Relaxed structures from a DFT study of the bcc Mo(110) / 6 atomic planes of rock-salt TiN(001) / bcc Mo(110) junction

They can include metastable forms and reference structures, such as a clean host or a free molecule. Learned potentials proposed many of the starting structures, and made any amorphous part.

The stack (Mo68N30Ti30), relaxed in r2SCAN under constraints:
128
Lattice="4.344 0 0 -2.172 10.8041 0 0 0 47" pbc="T T F"
Mo 2.172 0 6.5
Mo 0 1.543 6.5
Mo 2.172 3.087 6.5
Mo 0 4.63 6.5
Mo 2.172 6.174 6.5
Mo 0 7.717 6.5
Mo 2.172 9.261 6.5
Mo 0 0 8.774
Mo 2.172 1.543 8.774
Mo 0 3.087 8.774
Mo 2.172 4.63 8.774
Mo 0 6.174 8.774
Mo 2.172 7.717 8.774
Mo 0 9.261 8.774
Mo 0 1.543 11.003
Mo 2.172 3.104 11.007
Mo 0 10.787 11.007
Mo 0 4.639 11.065
Mo 2.172 6.184 11.085
Mo 0 7.708 11.085
Mo 2.172 9.252 11.066
Mo 2.172 1.543 13.17
Mo 0.001 0.002 13.276
Mo -0.001 3.085 13.276
Mo 2.171 4.637 13.327
Mo 0.001 9.254 13.329
Mo 0.001 6.163 13.399
Mo 2.171 7.728 13.398
Mo 2.172 0.273 15.402
Mo 2.172 2.811 15.397
Mo 0 4.335 15.62
Mo 2.172 9.557 15.626
Mo 2.173 6.11 15.697
Mo -0.001 7.784 15.698
N 2.172 1.54 17.377
Ti 0 1.537 17.467
N 0.001 3.79 17.703
Ti 2.173 3.829 17.736
Ti -0.001 10.06 17.742
N 2.172 10.099 17.71
Ti 0 5.914 17.84
N 2.172 5.907 17.81
N 0 7.985 17.817
Ti 2.172 7.979 17.85
N 0 1.54 19.655
Ti 2.172 1.542 19.68
Ti 0.001 3.663 19.767
N 2.172 3.688 19.78
N 0 10.2 19.789
Ti 2.171 10.225 19.776
N 0 5.863 19.868
Ti 2.172 5.853 19.877
Ti 0 8.033 19.892
N 2.172 8.028 19.88
N 2.172 1.537 21.823
Ti 0 1.537 21.88
N 0 3.691 21.857
Ti 2.172 3.67 21.887
Ti 0 5.86 21.948
N 2.172 5.862 21.936
Ti 0 10.205 21.907
N 2.172 10.193 21.882
N 0 8.032 21.953
Ti 2.172 8.041 21.951
N 0 1.532 23.939
Ti 2.172 1.524 23.941
Ti 0 3.704 23.943
N 2.172 3.702 23.956
N 0 5.873 24.035
Ti 2.172 5.894 24.004
Ti 0 8.027 24.012
N 0 10.176 24.01
Ti 2.172 10.164 23.985
N 2.172 8.028 24.069
Ti 0 1.531 26
N 2.172 1.537 26.012
N 0 3.702 26.023
Ti 2.172 3.711 26.015
Ti -0.001 5.901 26.124
N 2.172 5.876 26.112
Ti 0.001 10.143 26.116
N 2.172 10.169 26.102
N 0 8.024 26.237
Ti 2.172 8.023 26.211
Ti 2.172 1.585 28.042
N 0 1.58 28.074
Ti 0 3.65 28.052
N 2.172 3.658 28.082
Ti 2.173 10.308 28.15
Ti 2.171 5.736 28.155
N -0.001 5.774 28.189
N 0.001 10.269 28.182
Ti 0 8.026 28.424
N 2.172 8.025 28.514
Mo 0.001 1.78 30.194
Mo 2.171 3.454 30.195
Mo 2.172 0.007 30.266
Mo 0 5.23 30.271
Mo 2.172 6.754 30.495
Mo 2.173 9.291 30.49
Mo 2.173 1.836 32.494
Mo -0.001 3.401 32.493
Mo -0.001 0.311 32.562
Mo 2.173 4.927 32.564
Mo 0.001 6.479 32.616
Mo -0.001 9.562 32.616
Mo 2.172 8.021 32.721
Mo 2.172 0.312 34.826
Mo 0.001 1.856 34.807
Mo 2.172 3.381 34.806
Mo 0 4.925 34.827
Mo 2.172 6.461 34.885
Mo 0 8.021 34.889
Mo 2.172 9.581 34.884
Mo 0 0.304 37.117
Mo 2.172 1.847 37.117
Mo 0 3.39 37.117
Mo 2.172 4.934 37.117
Mo 0 6.477 37.117
Mo 2.172 8.021 37.117
Mo 0 9.564 37.117
Mo 2.172 0.304 39.392
Mo 0 1.847 39.392
Mo 2.172 3.39 39.392
Mo 0 4.934 39.392
Mo 2.172 6.477 39.392
Mo 0 8.021 39.392
Mo 2.172 9.564 39.392

The stack (Mo68N30Ti30), relaxed in r2SCAN under constraints:
128
Lattice="4.344 0 0 -2.172 10.8041 0 0 0 47" pbc="T T F"
Mo 2.172 0 6.5
Mo 0 1.543 6.5
Mo 2.172 3.087 6.5
Mo 0 4.63 6.5
Mo 2.172 6.174 6.5
Mo 0 7.717 6.5
Mo 2.172 9.261 6.5
Mo 0 0 8.774
Mo 2.172 1.543 8.774
Mo 0 3.087 8.774
Mo 2.172 4.63 8.774
Mo 0 6.174 8.774
Mo 2.172 7.717 8.774
Mo 0 9.261 8.774
Mo 2.172 0.016 11.007
Mo 0 7.7 11.008
Mo 2.172 9.261 11.003
Mo 0 1.552 11.065
Mo 2.172 3.096 11.084
Mo 0 4.621 11.086
Mo 2.172 6.165 11.065
Mo 0 9.26 13.169
Mo 2.171 1.55 13.328
Mo 0.001 6.168 13.329
Mo 2.173 7.719 13.278
Mo 2.171 10.802 13.276
Mo 0.001 3.076 13.396
Mo 2.171 4.642 13.399
Mo 0 7.991 15.403
Mo 0 10.526 15.397
Mo 0 1.245 15.622
Mo 2.172 6.472 15.625
Mo 2.173 3.022 15.694
Mo -0.001 4.697 15.697
N 0 9.256 17.382
Ti 2.172 9.243 17.46
N 0.001 0.7 17.704
Ti 2.173 0.736 17.737
N 2.171 7.016 17.719
Ti 0 2.825 17.836
N 2.172 2.818 17.805
N 0 4.9 17.811
Ti 2.172 4.896 17.841
Ti -0.001 6.979 17.751
Ti 0 9.256 19.683
N 2.172 9.254 19.664
Ti 0 0.564 19.767
N 2.172 0.594 19.781
N 0 7.113 19.801
Ti 2.171 7.138 19.794
N 0 2.774 19.861
Ti 2.172 2.767 19.87
Ti 0 4.947 19.878
N 2.172 4.941 19.871
N 0 0.592 21.859
Ti 2.172 0.568 21.889
Ti 0 2.759 21.932
N 2.172 2.77 21.914
N 0 4.95 21.938
Ti 0 7.132 21.906
N 2.171 7.11 21.9
Ti 2.172 9.245 21.908
N 0 9.25 21.851
Ti 2.172 4.966 21.951
Ti 0 0.581 23.947
N 2.172 0.597 23.96
N 0 2.777 23.984
Ti 2.172 2.788 23.966
Ti 0 4.979 24.009
N 2.171 4.955 24.039
N 0 7.101 24.047
Ti 2.172 7.106 23.991
Ti 0 9.219 23.992
N 2.172 9.241 23.999
N 0 0.606 26.028
Ti 2.172 0.6 26.02
Ti 0 2.78 26.028
N 2.172 2.773 26.037
N -0.001 4.953 26.117
Ti 2.171 4.983 26.131
N 0 9.238 26.097
Ti 2.172 9.213 26.104
Ti 0 7.095 26.215
N 2.172 7.097 26.234
N 2.172 0.647 28.087
Ti 0 0.651 28.057
N -0.001 2.729 28.093
Ti 2.171 2.722 28.062
Ti 0 9.372 28.147
Ti -0.001 4.812 28.161
N 2.171 4.847 28.194
N 2.172 9.335 28.179
Ti 2.172 7.107 28.439
N 0 7.096 28.517
Mo 2.172 0.85 30.201
Mo -0.001 2.525 30.204
Mo 2.171 4.302 30.277
Mo 2.172 9.879 30.273
Mo -0.001 5.825 30.501
Mo 0 8.36 30.495
Mo 0 0.905 32.499
Mo 2.171 2.471 32.502
Mo 0 3.997 32.57
Mo 2.173 5.549 32.623
Mo 2.17 8.632 32.62
Mo -0.001 10.183 32.569
Mo -0.001 7.091 32.729
Mo 2.172 0.925 34.812
Mo -0.001 2.45 34.814
Mo 2.172 3.995 34.833
Mo 2.171 10.186 34.833
Mo 0 5.53 34.891
Mo 2.172 7.09 34.895
Mo -0.001 8.65 34.89
Mo 0 0.916 37.124
Mo 2.172 2.46 37.124
Mo 0 4.003 37.124
Mo 2.172 5.547 37.124
Mo 0 7.09 37.124
Mo 2.172 8.634 37.124
Mo 0 10.177 37.124
Mo 2.172 0.916 39.398
Mo 0 2.46 39.398
Mo 2.172 4.003 39.398
Mo 0 5.547 39.398
Mo 2.172 7.09 39.398
Mo 0 8.634 39.398
Mo 2.172 10.177 39.398

The stack (Mo68N30Ti30), relaxed in r2SCAN under constraints:
128
Lattice="4.344 0 0 -2.172 10.8041 0 0 0 47" pbc="T T F"
Mo 2.172 0 6.5
Mo 0 1.543 6.5
Mo 2.172 3.087 6.5
Mo 0 4.63 6.5
Mo 2.172 6.174 6.5
Mo 0 7.717 6.5
Mo 2.172 9.261 6.5
Mo 0 0 8.774
Mo 2.172 1.543 8.774
Mo 0 3.087 8.774
Mo 2.172 4.63 8.774
Mo 0 6.174 8.774
Mo 2.172 7.717 8.774
Mo 0 9.261 8.774
Mo 0 1.527 11.007
Mo 2.172 3.087 11.003
Mo 0 4.647 11.007
Mo 2.172 6.182 11.065
Mo 0 7.727 11.085
Mo 2.172 9.251 11.085
Mo 0 10.796 11.065
Mo 0 3.087 13.171
Mo 2.173 1.546 13.276
Mo 2.171 4.628 13.276
Mo -0.001 6.18 13.329
Mo 2.173 10.798 13.329
Mo 2.173 7.706 13.398
Mo -0.001 9.272 13.398
Mo -0.001 1.819 15.401
Mo 0.001 4.355 15.401
Mo 2.172 0.301 15.625
Mo 2.172 5.873 15.625
Mo 0.001 7.65 15.695
Mo 2.171 9.328 15.695
N 0 3.087 17.387
Ti 2.172 3.087 17.478
Ti -0.001 0.808 17.742
N 2.171 0.845 17.712
N 2.173 5.33 17.712
Ti 0.001 5.366 17.742
N 0 7.448 17.806
Ti 2.172 7.454 17.837
Ti 0 9.524 17.837
N 2.172 9.53 17.806
Ti 0 3.087 19.706
N 2.172 3.087 19.678
N 0 0.945 19.792
Ti 2.171 0.969 19.778
N 0 5.229 19.792
Ti 2.173 5.205 19.778
Ti 0 7.394 19.871
N 2.172 7.402 19.862
N 0 9.576 19.862
Ti 2.172 9.584 19.871
N 2.172 0.947 21.886
Ti 0 0.972 21.911
N 0 3.087 21.868
Ti 2.172 3.087 21.905
Ti 0 5.202 21.911
N 2.172 5.227 21.886
N 0 7.395 21.915
Ti 2.172 7.386 21.933
Ti 0 9.592 21.933
N 2.172 9.583 21.915
N 0 0.947 24.015
Ti 2.172 0.972 23.991
Ti 0 3.087 23.997
N 2.172 3.087 24.034
N 0 5.227 24.015
Ti 2.172 5.202 23.991
Ti 0 7.386 23.969
N 2.172 7.395 23.986
N 0 9.583 23.986
Ti 2.172 9.592 23.969
N 0 7.402 26.04
Ti 2.172 7.394 26.03
Ti 0 9.584 26.03
N 2.172 9.576 26.04
N 2.172 0.945 26.11
Ti -0.001 0.969 26.124
Ti 0.001 5.205 26.124
N 2.172 5.229 26.11
N 0 3.087 26.224
Ti 2.172 3.087 26.196
N 2.172 7.448 28.095
Ti 0 7.454 28.065
N 0 9.53 28.095
Ti 2.172 9.524 28.065
N -0.001 0.845 28.19
Ti 2.171 0.808 28.16
N 0.001 5.33 28.19
Ti 2.173 5.366 28.16
Ti 0 3.087 28.424
N 2.172 3.087 28.515
Mo 2.173 7.65 30.207
Mo -0.001 9.328 30.207
Mo 0 0.301 30.277
Mo 0 5.873 30.277
Mo 2.171 1.819 30.501
Mo 2.173 4.355 30.501
Mo 0.001 7.706 32.504
Mo 2.171 9.272 32.504
Mo 0.001 1.546 32.626
Mo -0.001 4.628 32.626
Mo 2.171 6.18 32.573
Mo 0.001 10.798 32.573
Mo 2.172 3.087 32.731
Mo 0 6.182 34.837
Mo 2.173 7.727 34.817
Mo 0 9.252 34.817
Mo 2.172 10.796 34.837
Mo 2.172 1.527 34.894
Mo 0 3.087 34.899
Mo 2.172 4.647 34.894
Mo 2.172 0 37.128
Mo 0 1.544 37.128
Mo 2.172 3.087 37.128
Mo 0 4.631 37.128
Mo 2.172 6.174 37.128
Mo 0 7.717 37.128
Mo 2.172 9.261 37.128
Mo 0 0 39.402
Mo 2.172 1.544 39.402
Mo 0 3.087 39.402
Mo 2.172 4.631 39.402
Mo 0 6.174 39.402
Mo 2.172 7.717 39.402
Mo 0 9.261 39.402

The stack (Mo67N30Ti30), relaxed in r2SCAN under constraints:
127
Lattice="4.344 0 0 -2.172 10.8041 0 0 0 47" pbc="T T F"
Mo 2.172 0 6.5
Mo 0 1.543 6.5
Mo 2.172 3.087 6.5
Mo 0 4.63 6.5
Mo 2.172 6.174 6.5
Mo 0 7.717 6.5
Mo 2.172 9.261 6.5
Mo 0 0 8.774
Mo 2.172 1.543 8.774
Mo 0 3.087 8.774
Mo 2.172 4.63 8.774
Mo 0 6.174 8.774
Mo 2.172 7.717 8.774
Mo 0 9.261 8.774
Mo 2.172 0.017 11.005
Mo 0 7.7 11.005
Mo 2.172 9.261 11.002
Mo 0 1.553 11.064
Mo 2.172 3.096 11.084
Mo 0 4.621 11.084
Mo 2.172 6.164 11.064
Mo 0 9.261 13.168
Mo 4.343 -0.001 13.274
Mo 2.171 1.551 13.326
Mo 0.001 6.166 13.326
Mo 2.173 7.718 13.274
Mo 0.001 3.076 13.398
Mo 2.171 4.641 13.398
Mo 0 7.991 15.396
Mo 0 10.53 15.396
Mo 0 1.245 15.621
Mo 2.172 6.472 15.621
Mo 2.173 3.021 15.695
Mo -0.001 4.697 15.695
N 0 9.261 17.374
Ti 2.172 9.26 17.457
N 0.001 0.704 17.703
Ti 2.173 0.742 17.737
Ti -0.001 6.976 17.737
N 2.171 7.013 17.703
Ti 0 2.825 17.845
N 2.172 2.82 17.809
N 0 4.898 17.809
Ti 2.172 4.893 17.845
N 2.172 9.261 19.65
Ti 0 9.261 19.684
Ti 0.001 0.576 19.77
N 2.172 0.604 19.78
N 0 7.114 19.78
Ti 2.171 7.141 19.771
N 0 2.777 19.874
Ti 2.172 2.77 19.878
Ti 0 4.948 19.878
N 2.172 4.94 19.874
N 0 9.261 21.817
N 0 0.608 21.864
Ti 2.172 0.593 21.89
Ti 0 2.771 21.944
N 2.172 2.774 21.948
N 0 4.944 21.948
Ti 2.172 4.947 21.944
Ti 0 7.125 21.89
N 2.172 7.11 21.864
Ti 2.172 9.261 21.875
Ti 0 9.261 23.929
N 2.172 9.261 23.932
Ti 0 0.635 23.954
N 2.172 0.622 23.974
N 0 2.781 24.044
Ti 2.172 2.796 24.024
Ti 0 4.922 24.024
N 2.172 4.936 24.044
N 0 7.096 23.974
Ti 2.172 7.082 23.954
N 0 9.261 26.002
Ti 2.172 9.261 25.992
N 0 0.627 26.052
Ti 2.172 0.64 26.057
Ti 0 7.078 26.057
N 2.172 7.091 26.052
Ti 0 2.782 26.162
N 2.172 2.786 26.177
N 0 4.932 26.177
Ti 2.172 4.936 26.162
Ti 0 9.261 28.037
Ti 0 0.543 28.096
N 2.172 0.567 28.091
N 0 7.151 28.091
Ti 2.172 7.175 28.096
N 2.172 9.261 28.052
Ti 2.172 2.744 28.245
Ti 0 4.973 28.246
N 0 2.755 28.341
N 2.172 4.963 28.341
Mo 2.172 9.261 30.144
Mo 2.173 0.285 30.176
Mo 0 7.433 30.176
Mo -0.003 1.919 30.288
Mo 2.175 5.798 30.288
Mo 0 0.014 32.423
Mo 2.172 7.705 32.423
Mo 0 9.261 32.384
Mo 2.172 1.597 32.459
Mo 0 3.096 32.532
Mo 2.173 4.622 32.532
Mo 0 6.121 32.459
Mo 0 1.531 34.732
Mo 2.172 6.187 34.732
Mo 0 7.723 34.695
Mo 2.172 9.261 34.687
Mo 0 10.8 34.695
Mo 2.172 3.08 34.757
Mo 0 4.638 34.757
Mo 0 0.001 36.99
Mo 2.172 1.544 36.99
Mo 0 3.087 36.99
Mo 2.172 4.631 36.99
Mo 0 6.174 36.99
Mo 2.172 7.718 36.99
Mo 0 9.261 36.99
Mo 2.172 0.001 39.264
Mo 0 1.544 39.264
Mo 2.172 3.087 39.264
Mo 0 4.631 39.264
Mo 2.172 6.174 39.264
Mo 0 7.718 39.264
Mo 2.172 9.261 39.264

The stack (Mo67N30Ti30), relaxed in r2SCAN under constraints:
127
Lattice="4.344 0 0 -2.172 10.8041 0 0 0 47" pbc="T T F"
Mo 2.172 0 6.5
Mo 0 1.543 6.5
Mo 2.172 3.087 6.5
Mo 0 4.63 6.5
Mo 2.172 6.174 6.5
Mo 0 7.717 6.5
Mo 2.172 9.261 6.5
Mo 0 0 8.774
Mo 2.172 1.543 8.774
Mo 0 3.087 8.774
Mo 2.172 4.63 8.774
Mo 0 6.174 8.774
Mo 2.172 7.717 8.774
Mo 0 9.261 8.774
Mo 0 1.551 11.006
Mo 2.172 3.099 11.031
Mo 2.172 9.249 11.031
Mo 0 10.797 11.006
Mo 0 4.635 11.069
Mo 2.172 6.174 11.076
Mo 0 7.712 11.069
Mo -0.001 0.009 13.23
Mo 2.173 1.535 13.231
Mo 0 3.034 13.303
Mo 2.172 4.617 13.339
Mo 2.172 7.731 13.339
Mo 0 9.314 13.302
Mo 0 6.174 13.378
Mo 2.175 2.712 15.473
Mo 2.169 9.637 15.473
Mo 0 4.346 15.585
Mo 2.172 6.174 15.617
Mo 0 8.003 15.585
N 2.172 1.877 17.419
N 2.172 10.473 17.419
Ti 0 1.887 17.515
Ti 0 10.462 17.515
N 0 4.065 17.669
Ti 2.172 4.089 17.664
Ti 0 6.175 17.723
N 2.172 6.175 17.709
N 0 8.285 17.669
Ti 2.172 8.261 17.664
N 0 1.846 19.583
Ti 2.172 1.85 19.598
N 0 10.504 19.583
Ti 2.172 10.5 19.598
Ti 0 3.992 19.703
N 2.172 4.005 19.708
N 2.172 8.345 19.708
Ti 0 8.358 19.703
N 0 6.175 19.758
Ti 2.172 6.175 19.768
Ti 0 1.836 21.737
N 2.172 1.85 21.717
Ti 0 10.514 21.737
N 2.172 10.5 21.717
N 0 4.01 21.786
Ti 2.172 3.996 21.806
Ti 0 6.175 21.832
N 2.172 6.175 21.828
N 0 8.34 21.786
Ti 2.172 8.354 21.806
N 0 1.858 23.813
Ti 2.172 1.861 23.816
N 0 10.492 23.813
Ti 2.172 10.489 23.816
Ti 0 4.04 23.871
N 2.172 4.024 23.896
N 0 6.175 23.943
Ti 2.172 6.175 23.885
Ti 0 8.31 23.871
N 2.172 8.326 23.896
Ti 0 1.862 25.882
N 2.172 1.854 25.887
Ti 0 10.488 25.882
N 2.172 10.496 25.887
N 0 4.028 25.98
Ti 2.171 4.056 25.99
N 0 8.322 25.981
Ti 2.173 8.295 25.99
Ti 0 6.175 26.077
N 2.172 6.175 26.111
Ti 2.172 1.807 27.915
Ti 2.172 10.543 27.915
N 0 1.812 27.951
Ti -0.001 3.89 28.023
Ti 0.001 8.46 28.023
N 0 10.538 27.951
N 2.171 3.928 28.057
N 2.173 8.423 28.057
Ti 2.172 6.175 28.304
N 0 6.175 28.386
Mo -0.001 1.611 30.065
Mo 2.172 3.386 30.14
Mo 2.172 8.964 30.14
Mo 0.001 10.739 30.066
Mo 0 4.906 30.364
Mo 0 7.445 30.364
Mo 2.171 1.556 32.364
Mo 0.001 3.08 32.436
Mo -0.001 9.27 32.436
Mo 2.173 10.795 32.364
Mo 2.173 4.633 32.488
Mo 2.171 7.718 32.488
Mo 0 6.175 32.594
Mo 2.172 0.011 34.679
Mo 0 1.535 34.679
Mo 2.172 3.079 34.699
Mo 2.172 9.272 34.699
Mo 0 4.615 34.758
Mo 2.172 6.175 34.76
Mo 0 7.736 34.758
Mo 0 0.002 36.99
Mo 2.172 1.545 36.99
Mo 0 3.088 36.99
Mo 2.172 4.632 36.99
Mo 0 6.175 36.99
Mo 2.172 7.719 36.99
Mo 0 9.262 36.99
Mo 2.172 0.002 39.264
Mo 0 1.545 39.264
Mo 2.172 3.088 39.264
Mo 0 4.632 39.264
Mo 2.172 6.175 39.264
Mo 0 7.719 39.264
Mo 2.172 9.262 39.264

The stack (Mo69N30Ti30), relaxed in r2SCAN under constraints:
129
Lattice="4.344 0 0 -2.172 10.8041 0 0 0 47" pbc="T T F"
Mo 2.172 0 6.5
Mo 0 1.543 6.5
Mo 2.172 3.087 6.5
Mo 0 4.63 6.5
Mo 2.172 6.174 6.5
Mo 0 7.717 6.5
Mo 2.172 9.261 6.5
Mo 0 0 8.774
Mo 2.172 1.543 8.774
Mo 0 3.087 8.774
Mo 2.172 4.63 8.774
Mo 0 6.174 8.774
Mo 2.172 7.717 8.774
Mo 0 9.261 8.774
Mo -0.001 1.557 10.987
Mo 2.172 3.12 11.046
Mo 2.172 9.228 11.046
Mo 0.001 10.791 10.986
Mo -0.001 4.654 11.086
Mo 2.172 6.174 11.111
Mo 0.001 7.694 11.086
Mo 2.171 1.574 13.162
Mo 2.173 10.774 13.161
Mo 0 3.124 13.304
Mo 0 9.224 13.301
Mo 2.171 4.641 13.438
Mo 2.173 7.707 13.437
Mo 0 6.174 13.478
Mo 2.172 0.045 15.247
Mo 0 1.499 15.251
Mo 2.172 2.871 15.662
Mo 2.172 9.477 15.657
Mo 0.001 4.493 15.805
Mo 2.172 6.175 15.834
Mo -0.001 7.857 15.804
N 2.172 2.034 17.825
Ti 0 2.069 17.831
Ti 0 10.286 17.829
N 2.172 10.323 17.824
N 0 4.111 17.953
Ti 2.172 4.147 17.992
Ti 0 6.178 18.028
N 2.172 6.178 18.006
N 0 8.245 17.952
Ti 2.172 8.209 17.991
Ti 2.172 1.845 19.901
N 0 1.852 19.929
N 0 10.504 19.928
Ti 2.172 10.511 19.901
N 2.172 4.022 20.039
N 2.173 8.334 20.039
Ti 0 4.009 20.054
N 0 6.178 20.078
Ti 2.172 6.178 20.111
Ti 0 8.347 20.054
N 2.172 1.855 22.039
N 2.172 10.501 22.039
Ti 0 1.841 22.084
N 0 4.015 22.117
Ti 2.172 4.01 22.139
N 0 8.342 22.117
Ti 2.172 8.347 22.139
Ti 0 10.515 22.084
Ti 0 6.179 22.159
N 2.172 6.178 22.16
Ti 2.172 1.865 24.146
Ti 2.172 10.491 24.146
N 0 1.858 24.153
Ti 0 4.04 24.197
N 2.171 4.025 24.232
Ti 2.172 6.178 24.215
Ti 0 8.317 24.197
N 2.173 8.331 24.231
N 0 10.498 24.153
N 0 6.178 24.278
Ti 0 1.867 26.214
N 2.172 1.858 26.223
Ti 0 10.489 26.214
N 2.172 10.499 26.223
N 0 4.032 26.312
Ti 2.171 4.057 26.326
N 0 8.324 26.312
Ti 2.173 8.299 26.326
Ti 0 6.178 26.426
N 2.172 6.178 26.443
N 0 1.815 28.283
Ti 2.172 1.809 28.252
N 0 10.542 28.283
Ti 2.172 10.547 28.253
Ti -0.001 3.894 28.36
N 2.172 3.93 28.39
N 2.173 8.426 28.39
Ti 0.001 8.463 28.36
Ti 2.172 6.178 28.63
N 0 6.178 28.719
Mo -0.001 1.614 30.398
Mo 0.001 10.743 30.398
Mo 2.172 3.387 30.474
Mo 2.172 8.97 30.474
Mo 0 4.91 30.698
Mo 0 7.446 30.698
Mo 2.171 1.559 32.698
Mo -2.171 10.798 32.698
Mo 0.001 3.085 32.769
Mo 2.173 4.637 32.822
Mo 2.171 7.72 32.822
Mo -0.001 9.272 32.769
Mo 0 6.178 32.928
Mo 2.173 0.014 35.012
Mo 0 1.539 35.012
Mo 2.172 3.083 35.032
Mo 2.172 9.274 35.032
Mo 0 4.619 35.09
Mo 2.172 6.178 35.095
Mo 0 7.738 35.09
Mo 0 0.005 37.323
Mo 2.172 1.548 37.323
Mo 0 3.092 37.323
Mo 2.172 4.635 37.323
Mo 0 6.178 37.323
Mo 2.172 7.722 37.323
Mo 0 9.265 37.323
Mo 2.172 0.005 39.597
Mo 0 1.548 39.597
Mo 2.172 3.092 39.597
Mo 0 4.635 39.597
Mo 2.172 6.178 39.597
Mo 0 7.722 39.597
Mo 2.172 9.265 39.597

The stack (Mo70N30Ti30), relaxed in r2SCAN under constraints:
130
Lattice="4.344 0 0 -2.172 10.8041 0 0 0 47" pbc="T T F"
Mo 2.172 0 6.5
Mo 0 1.543 6.5
Mo 2.172 3.087 6.5
Mo 0 4.63 6.5
Mo 2.172 6.174 6.5
Mo 0 7.717 6.5
Mo 2.172 9.261 6.5
Mo 0 0 8.774
Mo 2.172 1.543 8.774
Mo 0 3.087 8.774
Mo 2.172 4.63 8.774
Mo 0 6.174 8.774
Mo 2.172 7.717 8.774
Mo 0 9.261 8.774
Mo -0.001 1.555 10.985
Mo 2.172 3.119 11.045
Mo 2.172 9.227 11.046
Mo 0.001 10.791 10.985
Mo 0 4.653 11.085
Mo 2.172 6.174 11.111
Mo 0.001 7.694 11.085
Mo 2.171 1.572 13.16
Mo 2.173 10.773 13.16
Mo 0 3.124 13.298
Mo 0 9.224 13.305
Mo 2.171 4.64 13.434
Mo 2.173 7.707 13.437
Mo 0 6.174 13.478
Mo 0 1.498 15.243
Mo 2.172 0.045 15.252
Mo 2.172 2.871 15.653
Mo 2.172 9.477 15.664
Mo 0.001 4.489 15.799
Mo 2.172 6.172 15.833
Mo -0.001 7.855 15.804
N 2.172 2.019 17.82
Ti 0 2.056 17.823
Ti 0 10.276 17.828
N 2.172 10.311 17.826
N 0 4.099 17.947
Ti 2.172 4.135 17.984
Ti 0 6.168 18.019
N 2.172 6.167 18
N 0 8.235 17.954
Ti 2.172 8.199 17.992
N 0 1.838 19.925
Ti 2.172 1.828 19.894
N 0 10.491 19.932
Ti 2.172 10.499 19.899
Ti 0 3.998 20.046
N 2.172 4.01 20.032
N 2.172 8.323 20.041
N 0 6.168 20.07
Ti 2.172 6.167 20.098
Ti 0 8.336 20.057
N 2.172 1.839 22.033
N 2.172 10.486 22.045
Ti 0 1.823 22.084
N 0 4.003 22.098
Ti 2.172 3.996 22.129
N 2.172 6.172 22.147
N 0 8.331 22.122
Ti 2.172 8.341 22.138
Ti 0 10.495 22.095
Ti 0 6.174 22.156
N 0 1.838 24.149
Ti 2.172 1.836 24.14
Ti 0 4.014 24.167
N 2.172 4.007 24.198
Ti 2.172 6.187 24.212
Ti 0 8.319 24.202
N 0 10.483 24.174
Ti 2.172 10.473 24.159
N 0 6.171 24.263
N 2.172 8.328 24.251
Ti 0 1.843 26.198
N 2.172 1.842 26.226
Ti 0 10.478 26.24
N 0 4 26.264
Ti 2.172 4.012 26.251
N 2.172 10.491 26.255
Ti 0 6.181 26.402
N 2.172 6.172 26.371
N 0 8.323 26.365
Ti 2.172 8.315 26.397
N 0 1.842 28.296
Ti 2.172 1.842 28.278
Ti 0 3.875 28.312
N 2.172 3.911 28.349
N 0 10.579 28.342
Ti 2.172 10.615 28.304
N 0 5.991 28.476
Ti 2.172 5.954 28.472
Ti 0 8.539 28.469
N 2.172 8.502 28.47
Mo 2.173 0.157 30.493
Mo 0 1.84 30.464
Mo 2.172 3.523 30.497
Mo 0 5.141 30.641
Mo 2.172 9.34 30.634
Mo 0 7.968 31.045
Mo 2.172 6.514 31.051
Mo 2.172 1.838 32.819
Mo -0.001 0.305 32.86
Mo 0.001 3.372 32.863
Mo 2.172 4.888 32.998
Mo 0.001 9.593 32.993
Mo 0.001 6.44 33.137
Mo 2.171 8.043 33.136
Mo 2.171 0.319 35.213
Mo 0 1.839 35.187
Mo 2.173 3.359 35.213
Mo 0 4.893 35.253
Mo 2.173 6.457 35.313
Mo -0.001 8.025 35.313
Mo 2.172 9.589 35.252
Mo 0 0.295 37.525
Mo 2.172 1.839 37.525
Mo 0 3.382 37.525
Mo 2.172 4.926 37.525
Mo 0 6.469 37.525
Mo 2.172 8.013 37.525
Mo 0 9.556 37.525
Mo 2.172 0.295 39.799
Mo 0 1.839 39.799
Mo 2.172 3.382 39.799
Mo 0 4.926 39.799
Mo 2.172 6.469 39.799
Mo 0 8.013 39.799
Mo 2.172 9.556 39.799
